Relaxed surfaces of KLiTa2W16S30Se6 (P-3m1)

Miller indices refer to the conventional cell with roughly a = 9.6 Å, c = 14.3 Å. A slab's termination, or an adsorbate's site, needn't be the most stable one. Unless it was free, the lattice is the bulk crystal's, which may come from another functional.

A (12-33) slab (5 K, 5 Li, 150 S, 30 Se, 10 Ta and 80 W atoms), relaxed in r2SCAN+rVV10 with the first 105 atoms held:
280
Lattice="17.2157 0 0 2.6944 25.3405 0 0 0 28.7933" pbc="T T F"
S 6.474 1.76 12.153
S 10.839 7.381 12.206
S 11.751 15.831 12.225
S 8.293 18.659 12.187
S 12.657 24.225 12.214
Se 7.227 10.186 12.281
K 5.389 17.732 12.334
S 16.242 19.633 12.442
Se 3.55 25.278 12.387
S 14.459 2.743 12.462
S 1.609 8.363 12.514
S 15.336 11.239 12.454
S 2.484 16.805 12.481
W 18.426 20.607 12.745
Ta 8.679 0.908 12.769
W 16.644 3.722 12.759
W 9.553 9.336 12.782
W 17.551 12.166 12.779
W 10.457 17.784 12.79
S 11.731 10.365 13.036
S 10.889 1.931 13.117
S 7.37 4.712 13.057
S 12.612 18.798 13.11
Se 9.009 21.628 13.13
Se 8.139 13.187 13.171
S 15.351 5.676 13.331
S 16.278 14.135 13.306
S 17.179 22.582 13.311
S 1.61 2.881 13.359
S 2.512 11.329 13.365
S 3.394 19.798 13.368
W 9.547 3.878 13.644
W 17.531 6.661 13.627
Li 13.997 9.495 13.648
W 19.36 23.568 13.621
W 10.463 12.329 13.669
W 18.446 15.112 13.652
W 11.327 20.762 13.675
S 8.266 7.661 13.931
S 9.168 16.109 13.937
S 10.078 24.532 13.928
S 11.716 4.855 13.989
S 12.642 13.313 13.964
S 13.509 21.748 13.985
Se 2.638 5.802 14.125
S 15.381 0.192 14.185
S 3.408 14.278 14.239
S 17.105 17.059 14.179
Se 4.462 22.702 14.166
S 16.262 8.625 14.26
W 0.321 1.206 14.506
W 10.443 6.824 14.517
W 1.224 9.654 14.514
W 11.349 15.268 14.536
Ta 2.099 18.082 14.527
W 12.262 23.723 14.55
S 8.293 2.185 14.815
S 12.657 7.75 14.842
S 9.168 10.626 14.781
S 13.534 16.247 14.834
Se 9.922 19.052 14.909
S 14.445 24.697 14.853
K 5.389 1.258 14.962
Se 3.55 8.803 15.015
S 2.484 0.33 15.109
S 16.242 3.159 15.07
S 17.154 11.609 15.09
S 4.304 17.229 15.142
S 18.031 20.105 15.082
W 10.457 1.309 15.418
W 1.21 4.133 15.373
Ta 11.373 9.774 15.397
W 2.122 12.588 15.387
W 12.248 18.202 15.41
W 3.029 21.032 15.407
S 12.612 2.323 15.738
S 13.583 10.797 15.745
S 10.064 13.578 15.685
S 14.426 19.231 15.664
Se 9.009 5.153 15.758
Se 10.834 22.053 15.798
S 17.179 6.108 15.939
S 18.972 23.001 15.934
S 3.394 3.324 15.996
S 4.304 11.747 15.987
S 18.045 14.542 15.959
S 5.206 20.195 15.993
W 2.145 7.094 16.248
W 11.327 4.287 16.303
W 12.242 12.744 16.272
W 3.009 15.527 16.254
Li 16.691 18.361 16.276
W 13.157 21.195 16.297
W 3.925 23.978 16.28
S 13.509 5.273 16.613
S 10.078 8.057 16.556
S 14.41 13.721 16.617
S 10.96 16.527 16.559
S 15.337 22.179 16.592
S 11.862 24.975 16.564
S 17.105 0.584 16.807
Se 4.462 6.228 16.794
S 18.075 9.058 16.813
Se 5.333 14.668 16.753
S 18.956 17.491 16.888
Se 7.286 21.756 7.151
S 12.87 4.519 7.327
S 5.634 5.207 7.424
S 13.631 13.004 7.375
S 14.571 21.312 7.366
S 6.91 15.138 7.585
S 13.504 8.003 7.725
S 7.276 1.388 7.774
S 9.182 18.149 7.76
S 15.199 24.807 7.751
S 6.481 9.043 8.042
S 15.223 2.033 8.124
S 16.082 10.437 8.149
S 16.87 18.917 8.144
S 8.046 24.67 8.115
S 13.887 16.507 8.191
Li 11.361 17.176 8.375
W 13.905 5.911 8.531
W 15.636 22.712 8.547
W 6.169 3.232 8.592
W 14.662 14.391 8.596
W 7.987 20.012 8.553
S 9.145 12.305 8.655
Se 16.95 13.497 8.74
S 8.379 4.079 8.824
Se 16.155 5.021 8.777
W 7.168 11.069 8.77
S 10.128 21.026 8.772
S 17.788 21.919 8.868
Ta 13.969 0.45 9.323
W 6.904 5.824 9.296
W 7.821 14.212 9.262
W 8.739 22.95 9.332
W 14.847 8.912 9.367
W 15.663 17.403 9.408
S 6.527 18.424 9.38
Se 4.508 1.646 9.48
S 8.997 7.025 9.521
S 9.96 15.338 9.52
S 10.894 23.909 9.559
Se 17.972 16.414 9.724
S 16.995 7.941 9.841
S 18.815 24.831 9.846
S 12.596 2.326 9.872
S 13.534 10.718 9.915
S 14.391 19.225 9.985
W 6.795 0.468 10.062
W 14.826 3.283 10.147
W 15.708 11.741 10.126
Ta 8.678 17.382 10.099
W 7.846 9.159 10.157
W 16.596 20.215 10.154
S 8.986 1.479 10.403
Se 6.221 12.634 10.414
S 10.02 9.931 10.47
S 10.89 18.374 10.497
S 7.414 21.278 10.473
S 17.008 2.475 10.732
Se 5.448 4.394 10.688
S 13.486 5.269 10.701
K 3.984 9.711 10.736
S 17.917 10.932 10.73
S 14.349 13.698 10.748
S 18.785 19.362 10.721
S 15.249 22.174 10.752
W 15.711 6.262 11.011
W 16.594 14.715 10.985
W 9.591 20.353 11.048
W 17.493 23.14 10.977
Li 11.345 0.724 11.074
W 7.785 3.502 11.055
W 8.695 11.871 11.088
S 6.466 7.312 11.157
S 7.351 15.62 11.179
S 8.233 24.176 11.307
S 9.968 4.482 11.37
S 10.85 12.892 11.37
S 11.739 21.341 11.386
Se 1.714 13.855 11.504
Se 2.608 22.284 11.473
S 0.68 5.42 11.588
S 14.387 8.183 11.598
S 15.342 16.664 11.641
S 16.247 25.1 11.635
W 15.747 0.778 11.883
W 8.66 6.426 11.916
Ta 16.627 9.214 11.905
W 9.563 14.841 11.906
W 17.527 17.673 11.886
W 10.44 23.309 11.887
S 6.128 23.182 16.871
W 14.054 24.143 17.149
Ta 2.099 1.568 17.174
W 12.259 7.254 17.154
W 3.037 10.072 17.168
W 13.136 15.682 17.177
W 3.932 18.513 17.153
S 14.446 8.294 17.338
S 10.953 11.061 17.436
S 11.825 19.508 17.414
S 16.267 25.12 17.387
S 15.395 16.6 17.502
Se 10.001 2.56 17.587
S 0.79 3.559 17.686
S 1.703 12 17.697
S 2.603 20.435 17.69
Se 6.301 17.625 17.834
S 5.261 9.151 17.868
S 4.361 0.705 17.982
W 2.978 4.577 18.015
W 13.135 10.206 18.009
W 3.864 13.012 17.968
Ta 14.01 18.647 18.001
W 4.76 21.489 17.962
W 12.357 1.73 18.079
S 14.625 2.754 18.288
S 15.409 11.142 18.347
S 12.785 22.455 18.314
S 5.201 3.775 18.43
S 16.324 19.606 18.415
S 7.037 20.748 18.406
Se 10.909 5.552 18.453
Se 11.75 13.993 18.465
S 1.716 6.581 18.556
S 6.166 12.296 18.628
S 2.564 14.97 18.584
S 3.467 23.453 18.597
W 14.045 13.095 18.846
W 13.282 4.812 18.944
W 3.858 7.415 18.91
W 4.757 15.734 18.871
W 14.953 21.597 18.896
W 5.659 24.188 18.93
S 15.405 5.897 18.97
K 8.439 9.633 18.957
S 17.149 22.565 19.126
S 11.072 0.05 19.22
S 11.835 8.54 19.178
K 9.408 18.237 19.157
S 12.687 16.939 19.262
S 3.685 17.917 19.532
S 1.827 0.985 19.611
W 14.056 7.869 19.597
S 2.662 9.476 19.557
W 15.92 24.434 19.635
W 3.873 2.282 19.739
W 5.742 19.258 19.734
Ta 4.802 10.564 19.789
W 14.9 16.487 19.764
Li 16.793 4.261 19.941
S 15.539 14.129 20.142
S 12.132 3.002 20.226
W 5.473 13.848 20.238
S 13.631 19.903 20.151
W 6.314 21.941 20.248
S 2.38 4.029 20.312
Se 12.763 11.413 20.326
S 4.215 20.981 20.298
W 4.511 4.899 20.354
W 14.838 10.082 20.35
S 3.515 12.612 20.421
W 15.583 18.701 20.421
Ta 14.285 2.083 20.503
S 12.959 6.085 20.869
Se 14.584 22.856 21.025
Se 6.237 15.927 21.08
Se 6.949 24.114 21.113
S 4.203 6.995 21.19
S 17.298 25.243 21.277
S 6.153 9.978 21.418
S 7.125 19.792 21.44
S 15.602 8.329 21.477
Se 5.409 2.897 21.563
S 15.57 3.318 21.792
S 16.152 16.963 21.753

A (12-33) slab (5 K, 5 Li, 150 S, 30 Se, 10 Ta and 80 W atoms), relaxed in r2SCAN+rVV10 with the first 99 atoms held:
280
Lattice="17.2157 0 0 2.6944 25.3405 0 0 0 28.6805" pbc="T T F"
S 6.474 7.242 12.138
S 7.384 15.666 12.13
S 8.266 24.135 12.133
S 9.948 4.447 12.166
S 10.814 12.882 12.187
S 11.716 21.329 12.191
Se 2.638 22.277 12.327
S 0.713 5.412 12.441
S 14.41 8.193 12.381
Se 1.768 13.836 12.368
S 15.381 16.666 12.387
S 16.262 25.099 12.462
W 15.746 0.788 12.716
W 8.655 6.402 12.738
Ta 16.62 9.216 12.729
W 17.536 17.68 12.707
W 10.443 23.298 12.719
W 9.567 14.857 12.752
S 6.474 1.76 12.983
S 10.839 7.381 13.036
S 8.293 18.659 13.017
S 12.657 24.225 13.044
Se 7.227 10.186 13.111
S 11.751 15.831 13.055
K 5.389 17.732 13.164
Se 3.55 25.278 13.217
S 14.459 2.743 13.291
S 1.609 8.363 13.344
S 15.336 11.239 13.284
S 2.484 16.805 13.31
S 16.242 19.633 13.272
Ta 8.679 0.908 13.599
W 16.644 3.722 13.589
W 9.553 9.336 13.612
W 17.551 12.166 13.608
W 10.457 17.784 13.62
W 18.426 20.607 13.575
S 10.889 1.931 13.947
S 7.37 4.712 13.886
S 11.731 10.365 13.865
S 12.612 18.798 13.94
Se 8.139 13.187 14
Se 9.009 21.628 13.959
S 16.278 14.135 14.136
S 17.179 22.582 14.141
S 1.61 2.881 14.189
S 15.351 5.676 14.161
S 2.512 11.329 14.195
S 3.394 19.798 14.198
W 9.547 3.878 14.473
W 17.531 6.661 14.456
Li 13.997 9.495 14.478
W 10.463 12.329 14.499
W 18.446 15.112 14.482
W 11.327 20.762 14.505
W 19.36 23.568 14.45
S 11.716 4.855 14.819
S 8.266 7.661 14.76
S 12.642 13.313 14.794
S 9.168 16.109 14.766
S 13.509 21.748 14.814
S 10.078 24.532 14.758
S 15.381 0.192 15.015
Se 2.638 5.802 14.955
S 17.105 17.059 15.008
Se 4.462 22.702 14.996
S 16.262 8.625 15.09
S 3.408 14.278 15.069
W 0.321 1.206 15.335
W 10.443 6.824 15.347
W 1.224 9.654 15.343
W 11.349 15.268 15.366
Ta 2.099 18.082 15.357
W 12.262 23.723 15.38
S 8.293 2.185 15.645
S 9.168 10.626 15.611
S 12.657 7.75 15.671
S 13.534 16.247 15.664
Se 9.922 19.052 15.739
S 14.445 24.697 15.683
K 5.389 1.258 15.791
Se 3.55 8.803 15.844
S 2.484 0.33 15.938
S 16.242 3.159 15.9
S 17.154 11.609 15.919
S 18.031 20.105 15.912
S 4.304 17.229 15.972
W 10.457 1.309 16.248
W 1.21 4.133 16.203
Ta 11.373 9.774 16.226
W 2.122 12.588 16.217
W 12.248 18.202 16.24
W 3.029 21.032 16.236
S 10.064 13.578 16.514
S 14.426 19.231 16.493
S 12.612 2.323 16.568
Se 9.009 5.153 16.587
S 13.583 10.797 16.574
Se 10.834 22.053 16.628
Se 5.822 17.481 6.499
Se 4.634 2.178 7.263
S 12.863 10.008 7.298
S 5.655 10.739 7.336
S 13.526 18.428 7.409
S 12.117 1.411 7.513
Se 6.944 21.015 7.507
S 12.698 5.02 7.601
S 7.387 6.631 7.77
S 8.233 15.043 7.794
S 9.073 23.648 7.766
S 14.16 21.921 7.893
Se 15.229 7.513 7.957
S 13.175 13.517 7.969
S 15.892 15.99 8.079
S 16.923 24.267 8.054
Ta 6.226 8.641 8.444
W 6.989 16.961 8.368
W 13.842 11.408 8.546
S 9.15 18.005 8.536
W 5.256 0.152 8.577
W 13.08 2.996 8.563
W 14.672 19.804 8.561
S 7.451 1.039 8.748
S 8.447 9.483 8.747
S 16.838 18.999 8.818
S 15.167 2.085 8.864
S 15.978 10.533 8.854
W 6.925 11.223 9.216
Li 11.411 17.143 9.177
W 7.883 19.892 9.247
W 5.962 2.769 9.254
W 13.923 5.919 9.35
S 4.741 6.927 9.343
W 14.785 14.417 9.341
W 15.718 22.785 9.353
S 8.035 4.016 9.47
S 8.981 12.458 9.504
S 5.635 15.37 9.458
S 9.992 20.962 9.509
K 4.293 21.504 9.533
S 6.475 23.889 9.462
Se 16.239 4.987 9.7
Se 17.077 13.424 9.665
S 12.619 7.739 9.819
S 17.873 21.861 9.807
S 14.322 24.596 9.876
W 6.897 6.086 10.05
W 7.764 14.505 10.048
S 13.487 16.234 10.001
Ta 13.847 0.303 10.053
W 14.776 8.809 10.073
W 15.671 17.292 10.105
W 8.632 22.879 10.072
K 2.641 8.884 10.295
S 6.423 18.306 10.265
S 9.087 6.946 10.45
S 9.99 15.374 10.43
S 10.812 23.841 10.419
S 5.617 9.748 10.483
Se 4.506 1.348 10.643
Se 18.012 16.432 10.557
S 12.571 2.411 10.719
S 16.958 7.954 10.669
S 13.412 10.762 10.696
S 18.774 24.859 10.672
S 14.323 19.229 10.758
W 15.666 11.765 10.944
W 6.859 0.486 10.988
W 14.83 3.322 10.982
W 7.802 8.903 11.01
Ta 8.695 17.385 10.98
W 16.578 20.198 10.96
Se 5.413 4.342 11.177
Se 6.288 12.74 11.153
S 7.334 21.195 11.186
S 9.045 1.531 11.264
S 9.939 9.964 11.341
S 10.89 18.412 11.319
S 17.873 10.945 11.541
S 18.783 19.366 11.532
S 17.014 2.471 11.556
S 13.561 5.259 11.605
S 14.454 13.73 11.591
S 15.338 22.153 11.612
W 16.662 14.697 11.832
W 9.54 20.358 11.834
W 17.535 23.139 11.84
Li 11.282 0.532 11.88
W 7.756 3.48 11.857
W 15.748 6.238 11.868
W 8.628 11.91 11.868
S 3.406 3.325 16.811
S 17.182 6.115 16.764
S 18.067 14.55 16.793
S 5.234 20.192 16.814
S 18.997 23.01 16.774
S 4.319 11.778 16.851
W 11.32 4.285 17.118
W 2.142 7.075 17.071
W 12.254 12.731 17.133
W 3.031 15.535 17.108
W 13.149 21.199 17.112
W 3.946 23.977 17.137
Li 16.694 18.552 17.171
S 13.522 5.297 17.336
S 15.359 22.209 17.324
S 10.042 8.087 17.377
S 14.484 13.727 17.374
S 10.949 16.536 17.39
S 11.858 24.985 17.397
S 17.077 0.55 17.618
S 18.085 9.048 17.629
Se 4.5 6.167 17.743
Se 5.428 14.688 17.691
S 18.922 17.468 17.702
Ta 2.029 1.644 17.94
W 13.122 15.695 17.948
W 3.863 18.524 17.931
W 12.227 7.243 17.966
W 3.024 10.077 17.978
K 7.62 11.899 17.992
S 6.138 23.155 17.962
W 14.042 24.149 17.96
S 14.521 8.169 18.316
S 10.989 11.024 18.331
S 15.413 16.611 18.271
S 11.891 19.483 18.267
S 16.332 25.072 18.341
Se 9.975 2.556 18.391
S 0.716 3.656 18.536
S 5.248 9.234 18.509
S 1.75 12.064 18.548
Se 6.314 17.746 18.524
S 2.549 20.47 18.556
S 4.339 0.912 18.688
W 13.12 10.12 18.794
W 3.912 13.03 18.82
W 12.33 1.8 18.913
W 2.934 4.37 18.862
Ta 14.122 18.765 18.937
W 4.737 21.208 18.86
S 14.464 2.858 19.033
S 12.737 22.484 19.146
S 16.316 19.768 19.158
Se 10.8 5.589 19.276
Se 11.735 14.004 19.333
S 1.747 6.496 19.432
S 2.664 14.959 19.478
S 3.582 23.4 19.527
Li 16.509 1.897 19.599
W 13.139 4.887 19.598
W 3.819 7.644 19.64
W 14.09 13.498 19.621
W 14.929 21.804 19.581
W 4.773 16.029 19.695
W 5.626 24.67 19.792
S 11.929 8.444 20.101
S 12.823 16.916 20.127
S 13.762 25.332 20.124
W 5.399 19.253 20.218
W 3.553 2.459 20.266
W 13.881 7.142 20.312
S 2.39 9.508 20.266
W 14.789 15.725 20.278
S 3.443 17.984 20.317
W 15.692 24.052 20.326
S 1.564 1.204 20.415
S 5.459 12.264 20.412
S 14.034 11.22 20.527
Ta 4.629 10.051 20.593
S 12.024 3.045 20.85
S 13.745 20.053 20.876
S 4.251 4.469 20.98
S 6.005 21.229 20.977
S 14.613 5.402 21.496
S 15.573 13.977 21.461
S 16.33 22.305 21.546
S 5.116 7.961 21.575
Se 5.84 15.524 21.612
Se 6.801 24.381 21.715

A (12-33) slab (5 K, 5 Li, 150 S, 30 Se, 10 Ta and 80 W atoms), relaxed in r2SCAN+rVV10 with the first 99 atoms held:
280
Lattice="17.2157 0 0 2.6944 25.3405 0 0 0 28.6805" pbc="T T F"
S 6.474 7.242 12.138
S 7.384 15.666 12.13
S 8.266 24.135 12.133
S 9.948 4.447 12.166
S 10.814 12.882 12.187
S 11.716 21.329 12.191
Se 2.638 22.277 12.327
S 0.713 5.412 12.441
S 14.41 8.193 12.381
Se 1.768 13.836 12.368
S 15.381 16.666 12.387
S 16.262 25.099 12.462
W 15.746 0.788 12.716
W 8.655 6.402 12.738
Ta 16.62 9.216 12.729
W 17.536 17.68 12.707
W 10.443 23.298 12.719
W 9.567 14.857 12.752
S 6.474 1.76 12.983
S 10.839 7.381 13.036
S 8.293 18.659 13.017
S 12.657 24.225 13.044
Se 7.227 10.186 13.111
S 11.751 15.831 13.055
K 5.389 17.732 13.164
Se 3.55 25.278 13.217
S 14.459 2.743 13.291
S 1.609 8.363 13.344
S 15.336 11.239 13.284
S 2.484 16.805 13.31
S 16.242 19.633 13.272
Ta 8.679 0.908 13.599
W 16.644 3.722 13.589
W 9.553 9.336 13.612
W 17.551 12.166 13.608
W 10.457 17.784 13.62
W 18.426 20.607 13.575
S 10.889 1.931 13.947
S 7.37 4.712 13.886
S 11.731 10.365 13.865
S 12.612 18.798 13.94
Se 8.139 13.187 14
Se 9.009 21.628 13.959
S 16.278 14.135 14.136
S 17.179 22.582 14.141
S 1.61 2.881 14.189
S 15.351 5.676 14.161
S 2.512 11.329 14.195
S 3.394 19.798 14.198
W 9.547 3.878 14.473
W 17.531 6.661 14.456
Li 13.997 9.495 14.478
W 10.463 12.329 14.499
W 18.446 15.112 14.482
W 11.327 20.762 14.505
W 19.36 23.568 14.45
S 11.716 4.855 14.819
S 8.266 7.661 14.76
S 12.642 13.313 14.794
S 9.168 16.109 14.766
S 13.509 21.748 14.814
S 10.078 24.532 14.758
S 15.381 0.192 15.015
Se 2.638 5.802 14.955
S 17.105 17.059 15.008
Se 4.462 22.702 14.996
S 16.262 8.625 15.09
S 3.408 14.278 15.069
W 0.321 1.206 15.335
W 10.443 6.824 15.347
W 1.224 9.654 15.343
W 11.349 15.268 15.366
Ta 2.099 18.082 15.357
W 12.262 23.723 15.38
S 8.293 2.185 15.645
S 9.168 10.626 15.611
S 12.657 7.75 15.671
S 13.534 16.247 15.664
Se 9.922 19.052 15.739
S 14.445 24.697 15.683
K 5.389 1.258 15.791
Se 3.55 8.803 15.844
S 2.484 0.33 15.938
S 16.242 3.159 15.9
S 17.154 11.609 15.919
S 18.031 20.105 15.912
S 4.304 17.229 15.972
W 10.457 1.309 16.248
W 1.21 4.133 16.203
Ta 11.373 9.774 16.226
W 2.122 12.588 16.217
W 12.248 18.202 16.24
W 3.029 21.032 16.236
S 10.064 13.578 16.514
S 14.426 19.231 16.493
S 12.612 2.323 16.568
Se 9.009 5.153 16.587
S 13.583 10.797 16.574
Se 10.834 22.053 16.628
Se 5.822 17.448 6.491
Se 4.639 2.181 7.261
S 12.868 10.013 7.285
S 5.656 10.737 7.337
S 13.506 18.419 7.405
Se 6.928 20.977 7.487
S 12.139 1.376 7.557
S 12.726 5.011 7.582
S 7.386 6.63 7.769
S 8.237 15.034 7.794
S 9.073 23.646 7.769
Se 15.231 7.516 7.954
S 13.13 13.513 8.03
S 14.078 21.909 7.987
S 16.91 24.258 8.049
S 15.885 15.991 8.076
Ta 6.226 8.637 8.444
W 6.988 16.946 8.364
W 13.846 11.406 8.543
S 9.146 18.003 8.535
W 5.257 0.156 8.574
W 13.091 2.996 8.569
W 14.661 19.785 8.56
S 7.45 1.04 8.749
S 8.447 9.482 8.749
S 16.841 19.001 8.823
S 15.178 2.084 8.869
S 15.986 10.533 8.858
W 6.924 11.222 9.216
Li 11.426 17.16 9.156
W 7.879 19.893 9.243
W 5.965 2.773 9.255
W 13.924 5.923 9.345
S 4.74 6.926 9.343
W 14.784 14.426 9.341
W 15.71 22.791 9.355
S 8.037 4.016 9.473
S 8.983 12.456 9.506
S 5.635 15.36 9.458
S 9.988 20.962 9.506
K 4.287 21.548 9.507
S 6.479 23.888 9.461
Se 16.24 4.988 9.7
Se 17.074 13.424 9.665
S 12.62 7.74 9.814
S 17.867 21.861 9.808
S 14.317 24.6 9.883
W 6.895 6.082 10.05
S 13.484 16.239 10.007
Ta 13.843 0.311 10.052
W 14.78 8.813 10.073
W 7.766 14.5 10.05
W 15.673 17.299 10.108
W 8.633 22.881 10.073
K 2.638 8.892 10.277
S 6.423 18.301 10.259
S 9.085 6.944 10.449
S 9.991 15.375 10.43
S 10.814 23.841 10.42
S 5.617 9.747 10.483
Se 4.507 1.348 10.64
Se 18.013 16.433 10.556
S 12.577 2.414 10.728
S 16.959 7.954 10.669
S 13.413 10.759 10.693
S 18.77 24.859 10.668
S 14.319 19.225 10.761
W 15.667 11.763 10.946
W 6.861 0.485 10.99
W 14.835 3.32 10.985
W 7.802 8.903 11.011
Ta 8.694 17.385 10.979
W 16.577 20.197 10.961
Se 5.413 4.342 11.181
Se 6.289 12.738 11.156
S 7.332 21.195 11.182
S 9.046 1.531 11.264
S 9.94 9.963 11.341
S 10.889 18.412 11.318
S 17.874 10.945 11.542
S 18.783 19.366 11.532
S 17.017 2.47 11.558
S 13.562 5.259 11.601
S 14.455 13.73 11.59
S 15.338 22.153 11.614
W 16.662 14.697 11.831
W 9.539 20.358 11.833
W 17.534 23.139 11.839
Li 11.284 0.538 11.88
W 7.757 3.48 11.857
W 15.748 6.238 11.868
W 8.629 11.909 11.869
S 3.406 3.324 16.812
S 17.183 6.116 16.764
S 18.068 14.55 16.793
S 5.234 20.192 16.815
S 18.996 23.009 16.773
S 4.32 11.778 16.851
W 11.322 4.285 17.12
W 2.143 7.075 17.072
W 12.254 12.732 17.132
W 3.031 15.535 17.109
W 13.15 21.199 17.113
W 3.944 23.975 17.135
Li 16.695 18.547 17.167
S 13.525 5.296 17.335
S 15.359 22.208 17.323
S 10.042 8.086 17.378
S 14.483 13.728 17.374
S 10.949 16.536 17.39
S 11.859 24.985 17.397
S 17.077 0.551 17.618
S 18.086 9.048 17.63
Se 4.5 6.166 17.744
Se 5.428 14.688 17.691
S 18.923 17.468 17.702
Ta 2.029 1.642 17.942
W 13.122 15.697 17.948
W 3.864 18.524 17.931
W 12.229 7.242 17.967
W 3.025 10.077 17.979
K 7.625 11.905 17.988
S 6.138 23.153 17.956
W 14.043 24.15 17.961
S 14.516 8.173 18.307
S 10.991 11.025 18.33
S 15.413 16.611 18.272
S 11.891 19.483 18.268
S 16.331 25.073 18.34
Se 9.973 2.557 18.389
S 0.716 3.655 18.536
S 5.251 9.233 18.506
S 1.751 12.063 18.548
Se 6.316 17.746 18.523
S 2.55 20.47 18.556
S 4.336 0.91 18.692
W 13.121 10.119 18.796
W 3.913 13.029 18.819
W 12.327 1.802 18.91
W 2.934 4.368 18.862
Ta 14.121 18.763 18.933
W 4.737 21.209 18.861
S 14.46 2.859 19.041
S 12.741 22.482 19.147
S 16.314 19.77 19.161
Se 10.804 5.588 19.279
Se 11.736 14.004 19.332
S 1.749 6.496 19.433
S 2.666 14.959 19.479
S 3.575 23.398 19.526
Li 16.513 1.898 19.594
W 13.146 4.893 19.598
W 3.821 7.645 19.64
W 14.09 13.496 19.622
W 14.935 21.804 19.58
W 4.774 16.031 19.695
W 5.621 24.656 19.787
S 11.06 -0.003 20.126
S 11.924 8.451 20.105
S 12.823 16.916 20.127
W 5.4 19.251 20.217
W 3.556 2.46 20.27
W 13.876 7.168 20.308
S 2.392 9.508 20.267
W 14.789 15.722 20.279
S 3.443 17.984 20.318
W 15.687 24.074 20.326
S 1.569 1.202 20.415
S 5.46 12.264 20.412
S 14.047 11.219 20.529
Ta 4.632 10.051 20.59
S 12.026 3.049 20.847
S 13.751 20.057 20.874
S 4.253 4.471 20.98
S 6.009 21.225 20.979
S 14.607 5.413 21.485
S 15.575 13.978 21.463
S 16.335 22.312 21.527
S 5.12 7.962 21.574
Se 5.841 15.525 21.612
Se 6.798 24.385 21.713
